Relaxed point defects in Al7Sb5Te3 (R3m)

Each is one defect in a periodic cell, named by the atoms that it adds and removes. Nearby atoms may have rearranged, and its site needn't be the most stable one. Unless it was free, the lattice is the bulk crystal's, which may come from another functional.

One Al vacancy (Al27Sb20Te12), relaxed in r2SCAN+rVV10:
59
Lattice="-8.6083 -4.97 7.0073 0 9.94 7.0073 -17.2166 9.94 7.0073" pbc="T T T"
Sb -2.175 3.731 2.638
Sb -6.449 3.708 2.692
Sb -8.603 4.937 6.1
Te -4.292 4.865 6.157
Te -10.642 8.754 6.24
Te -8.519 -2.742 6.255
Te -6.189 1.294 6.255
Al -10.629 -1.285 6.979
Al -8.506 2.393 6.979
Al -15.002 6.223 7.005
Al -10.777 6.211 7.035
Al -6.429 6.229 6.992
Al -4.305 9.908 6.992
Al -12.935 9.89 7.069
Sb -12.889 2.471 9.243
Sb -17.252 9.887 9.314
Sb -8.623 2.503 9.645
Sb -17.224 2.487 9.675
Sb -19.335 6.193 9.701
Sb -15.07 6.217 9.675
Sb -10.74 6.216 9.7
Sb -6.504 6.247 9.656
Sb -4.358 9.964 9.656
Sb -12.825 10.101 9.692
Sb -10.855 13.511 9.692
Sb -15.035 13.651 9.708
Sb -9.094 10.221 10.102
Al -14.911 3.639 10.447
Al -12.895 7.562 10.448
Al -8.604 -0.003 10.478
Al -12.915 0.16 10.478
Al -10.9 3.65 10.478
Al -4.304 7.455 10.482
Al -19.259 11.11 10.469
Al -15.184 11.061 10.451
Al -17.202 7.587 10.556
Al -8.62 7.609 10.615
Al -6.596 11.116 10.615
Te -10.389 10.968 12.618
Te -15.162 3.784 13.149
Sb -21.487 7.435 13.122
Sb -12.881 7.467 13.107
Te -14.947 11.221 13.148
Te -19.45 11.253 13.146
Te -12.887 14.79 13.148
Sb -17.201 14.901 13.131
Te -10.663 3.769 13.164
Te -17.206 7.325 13.248
Al -15.072 8.713 14.042
Al -17.195 12.366 14.012
Al -19.382 16.16 14.045
Al -23.653 8.686 14.06
Al -19.336 8.742 14.076
Sb -21.493 12.482 16.321
Al -17.301 9.871 17.455
Al -21.475 10.104 17.458
Al -23.555 13.608 17.477
Al -19.476 13.589 17.563
Te -23.775 13.702 20.153
